Relaxed structures: P63/mmc NbSe2(0001) on I4/mcm CuAl2(101)

11 cells of NbSe2(0001) on 5 of CuAl2(101), with [1-100] along [010]; the film is strained by +0.6% and −0.2% in the plane and −0.1% along its normal. The learned potential PET-MAD placed the film on the substrate, for up to three pairs of terminations. DFT then relaxed up to 6 Å on each side of the interface, with the rest of the substrate held and the rest of the film rigid, and the same atoms of each slab alone.

The interface (70 Al, 35 Cu, 22 Nb and 44 Se atoms), relaxed in r2SCAN+rVV10:
171
Lattice="-3.6867 4.721 0 -16.957 -9.442 0 0 0 38.4" pbc="T T F"
Al -19.685 -5.69 7.535
Al -14.819 -5.69 7.535
Al -13.64 -0.969 7.535
Al -8.774 -0.969 7.535
Al -3.907 -0.969 7.535
Cu -15.184 -8.076 7.73
Cu -14.004 -3.355 7.73
Cu -9.138 -3.355 7.73
Cu -7.959 1.366 7.73
Cu -3.093 1.366 7.73
Al -17.595 -7.466 8.107
Al -16.416 -2.745 8.107
Al -11.549 -2.745 8.107
Al -6.683 -2.745 8.107
Al -5.504 1.976 8.107
Al -17.671 -4.984 9.296
Al -12.805 -4.984 9.296
Al -11.625 -0.262 9.296
Al -6.759 -0.262 9.296
Al -1.893 -0.262 9.296
Cu -16.442 -9.078 9.652
Cu -15.263 -4.357 9.652
Cu -10.396 -4.357 9.652
Cu -9.217 0.364 9.652
Cu -4.351 0.364 9.652
Al -15.256 -6.88 10.01
Al -14.076 -2.159 10.01
Al -9.21 -2.159 10.01
Al -4.344 -2.159 10.01
Al -3.165 2.562 10.01
Al -17.746 -7.489 11.162
Al -16.566 -2.768 11.162
Al -11.7 -2.768 11.162
Al -6.834 -2.768 11.162
Al -5.655 1.953 11.162
Cu -16.489 -5.285 11.525
Cu -11.623 -5.285 11.525
Cu -10.444 -0.564 11.525
Cu -5.578 -0.564 11.525
Cu -4.398 4.157 11.525
Al -18.918 -4.609 11.849
Al -14.052 -4.609 11.849
Al -9.186 -4.609 11.849
Al -8.007 0.112 11.849
Al -3.141 0.112 11.849
Al -15.262 -6.909 13.035
Al -14.083 -2.188 13.035
Al -9.217 -2.188 13.035
Al -4.351 -2.188 13.035
Al -3.171 2.533 13.035
Cu -17.695 -6.218 13.375
Cu -12.829 -6.218 13.375
Cu -11.65 -1.498 13.375
Cu -6.784 -1.497 13.375
Cu -5.604 3.223 13.375
Al -16.436 -4.025 13.715
Al -11.569 -4.025 13.715
Al -10.39 0.696 13.715
Al -5.524 0.696 13.715
Al -0.658 0.696 13.715
Al -3.188 0.114 14.84
Al -18.949 -4.606 14.882
Al -14.088 -4.603 14.86
Al -9.233 -4.607 14.89
Al -8.04 0.107 14.883
Cu -12.831 -2.42 15.248
Cu -6.811 2.299 15.243
Cu -1.899 2.309 15.232
Cu -14.022 -7.137 15.253
Cu -7.958 -2.421 15.261
Al -4.356 2.949 15.523
Al -16.446 -6.466 15.6
Al -10.4 -1.766 15.585
Al -5.545 -1.759 15.599
Al -15.265 -1.747 15.559
Al -16.415 -4.059 16.725
Al -10.35 0.637 16.72
Al -0.627 0.63 16.677
Al -5.526 0.66 16.726
Al -11.588 -4.057 16.777
Cu -3.096 1.373 17.021
Cu -15.233 -8.071 17.116
Cu -14.013 -3.354 17.086
Cu -9.168 -3.346 17.116
Cu -7.99 1.37 17.118
Al -18.756 -5.84 17.427
Al -14.053 -5.821 17.425
Al -12.783 -1.088 17.416
Al -3.161 -1.065 17.392
Al -7.864 -1.126 17.459
Al -4.409 3.058 18.313
Al -11.644 -6.427 18.442
Al -10.436 -1.668 18.527
Al -16.509 -6.414 18.778
Al -5.557 -1.658 18.781
Cu -4.334 0.56 18.934
Cu -16.45 -9.052 18.986
Cu -10.477 -4.293 18.98
Cu -15.229 -4.223 18.988
Cu -9.144 0.447 19.04
Al -7.811 -3.447 19.1
Al -17.564 -3.35 19.105
Al -1.784 1.312 19.068
Al -6.621 1.521 19.134
Al -12.724 -3.187 19.263
Se -2.957 1.008 21.23
Se -17.07 -6.266 21.346
Se -11.107 -5.362 21.265
Se -20.279 -4.935 21.321
Se -14.396 -4.126 21.282
Se -11.638 -1.93 21.286
Se -13.89 -7.54 21.439
Se -8.37 -3.248 21.43
Se -5.666 -1.175 21.371
Se -8.868 0.171 21.401
Se -6.172 2.313 21.386
Nb -17.895 -8.12 22.98
Nb -15.127 -5.949 23.044
Nb -18.327 -4.728 23.031
Nb -12.376 -3.819 22.966
Nb -15.536 -2.5 22.991
Nb -9.663 -1.692 23.036
Nb -3.687 -0.812 23.016
Nb -12.871 -0.418 23.015
Nb -6.866 0.429 23.047
Nb -4.108 2.621 22.952
Nb -6.393 -2.98 23.091
Se -13.866 -7.552 24.635
Se -11.163 -5.38 24.642
Se -20.345 -4.976 24.621
Se -14.345 -4.091 24.634
Se -11.642 -1.989 24.649
Se -2.909 1.051 24.614
Se -6.096 2.334 24.624
Se -17.105 -6.295 24.663
Se -8.423 -3.276 24.668
Se -5.626 -1.116 24.701
Se -8.855 0.139 24.69
Se -15.878 -7.849 27.639
Se -19.095 -6.561 27.639
Se -13.13 -5.703 27.639
Se -16.347 -4.415 27.639
Se -10.382 -3.557 27.639
Se -13.599 -2.269 27.639
Se -7.634 -1.411 27.639
Se -1.669 -0.553 27.639
Se -10.851 -0.123 27.639
Se -4.886 0.735 27.639
Se -8.104 2.022 27.639
Nb -17.863 -8.136 29.286
Nb -15.115 -5.99 29.286
Nb -18.332 -4.702 29.286
Nb -12.367 -3.844 29.286
Nb -6.402 -2.986 29.286
Nb -15.584 -2.557 29.286
Nb -9.619 -1.698 29.286
Nb -3.654 -0.84 29.286
Nb -12.836 -0.411 29.286
Nb -6.871 0.448 29.286
Nb -4.123 2.594 29.286
Se -15.876 -7.847 30.951
Se -19.093 -6.56 30.951
Se -13.128 -5.702 30.951
Se -16.345 -4.414 30.951
Se -10.38 -3.556 30.951
Se -13.597 -2.268 30.951
Se -7.632 -1.41 30.951
Se -1.667 -0.551 30.951
Se -10.849 -0.122 30.951
Se -4.884 0.736 30.951
Se -8.101 2.024 30.951

The strained slab of P63/mmc NbSe2(0001) alone (22 Nb and 44 Se atoms), relaxed in r2SCAN+rVV10:
66
Lattice="-3.6867 4.721 0 -16.957 -9.442 0 0 0 23.04" pbc="T T F"
Se -13.927 -7.534 6.733
Se -17.145 -6.246 6.733
Se -11.179 -5.388 6.733
Se -20.362 -4.959 6.733
Se -14.397 -4.1 6.733
Se -8.431 -3.242 6.733
Se -11.649 -1.954 6.733
Se -5.684 -1.096 6.733
Se -8.901 0.191 6.733
Se -2.936 1.05 6.733
Se -6.153 2.337 6.733
Nb -17.904 -8.103 8.401
Nb -15.156 -5.957 8.401
Nb -9.191 -5.099 8.401
Nb -18.374 -4.67 8.401
Nb -12.409 -3.811 8.401
Nb -6.443 -2.953 8.401
Nb -15.626 -2.524 8.401
Nb -9.661 -1.666 8.401
Nb -3.695 -0.807 8.401
Nb -6.913 0.48 8.401
Nb -4.165 2.626 8.401
Se -13.926 -7.533 10.046
Se -17.143 -6.245 10.046
Se -11.178 -5.387 10.046
Se -20.361 -4.958 10.046
Se -14.396 -4.099 10.046
Se -8.43 -3.241 10.046
Se -11.648 -1.953 10.046
Se -5.682 -1.095 10.046
Se -8.9 0.193 10.046
Se -2.934 1.051 10.046
Se -6.152 2.338 10.046
Se -15.922 -7.829 12.994
Se -19.14 -6.541 12.994
Se -13.174 -5.683 12.994
Se -16.392 -4.396 12.994
Se -10.426 -3.537 12.994
Se -13.644 -2.25 12.994
Se -7.679 -1.391 12.994
Se -1.713 -0.533 12.994
Se -10.896 -0.104 12.994
Se -4.931 0.755 12.994
Se -8.148 2.042 12.994
Nb -17.907 -8.116 14.641
Nb -15.159 -5.97 14.641
Nb -9.194 -5.112 14.641
Nb -18.377 -4.683 14.641
Nb -12.411 -3.824 14.641
Nb -6.446 -2.966 14.641
Nb -15.629 -2.537 14.641
Nb -9.663 -1.678 14.641
Nb -3.698 -0.82 14.641
Nb -6.915 0.467 14.641
Nb -4.168 2.614 14.641
Se -15.92 -7.827 16.307
Se -19.138 -6.54 16.307
Se -13.172 -5.682 16.307
Se -16.39 -4.394 16.307
Se -10.424 -3.536 16.307
Se -13.642 -2.248 16.307
Se -7.676 -1.39 16.307
Se -1.711 -0.531 16.307
Se -10.894 -0.102 16.307
Se -4.928 0.756 16.307
Se -8.146 2.044 16.307
